Relaxed point defects in Y2AlTe (Cmcm)

Each is one defect in a periodic cell, named by the atoms that it adds and removes. Nearby atoms may have rearranged, and its site needn't be the most stable one. Unless it was free, the lattice is the bulk crystal's, which may come from another functional.

One Al vacancy (Al11Te12Y24), relaxed in r2SCAN:
47
Lattice="8.841 0 -4.216 8.841 0 8.4321 -11.0513 -11.7215 -21.0802" pbc="T T T"
Al -0.036 -10.866 -22.141
Al -4.422 -10.799 -22.035
Y -2.196 -10.252 -20.004
Al 4.418 -10.799 -18.019
Al -4.422 -10.879 -17.919
Al 0.033 -10.864 -17.911
Y -6.646 -10.251 -15.838
Y -2.177 -10.259 -15.819
Y 2.263 -10.261 -15.796
Te 2.221 -7.181 -15.808
Al -0.001 -10.861 -13.702
Y -4.422 -7.766 -13.719
Y 0.005 -7.77 -13.707
Y 4.42 -7.761 -13.682
Y -2.268 -10.278 -11.605
Y 2.178 -10.258 -11.58
Te -2.212 -7.21 -11.597
Te 2.198 -7.17 -11.582
Te 6.637 -7.167 -11.579
Y -0.012 -7.771 -9.481
Y 4.42 -7.769 -9.487
Y 8.863 -7.774 -9.483
Te 4.414 -4.558 -9.492
Te -0.002 -4.55 -9.482
Te 2.21 -7.17 -7.388
Te 6.638 -7.174 -7.389
Y 2.209 -3.954 -7.381
Y 6.63 -3.952 -7.385
Y -2.209 -3.948 -7.376
Te 0.01 -4.556 -5.268
Te 4.421 -4.55 -5.275
Te 8.844 -4.55 -5.282
Y 4.459 -1.465 -5.31
Y 8.825 -1.464 -5.328
Y 6.631 -4.106 -3.161
Y 2.227 -3.949 -3.159
Y 11.031 -3.945 -3.167
Y 13.229 -1.48 -1.063
Te 4.416 -4.552 -1.046
Y 4.439 -1.465 -0.996
Y 8.803 -1.465 -1.015
Al 2.143 -0.87 1.055
Al 6.626 -0.877 1.079
Al 11.053 -0.862 1.054
Y 8.874 -1.476 3.17
Al 6.634 -0.88 5.245
Al 11.124 -0.872 5.268
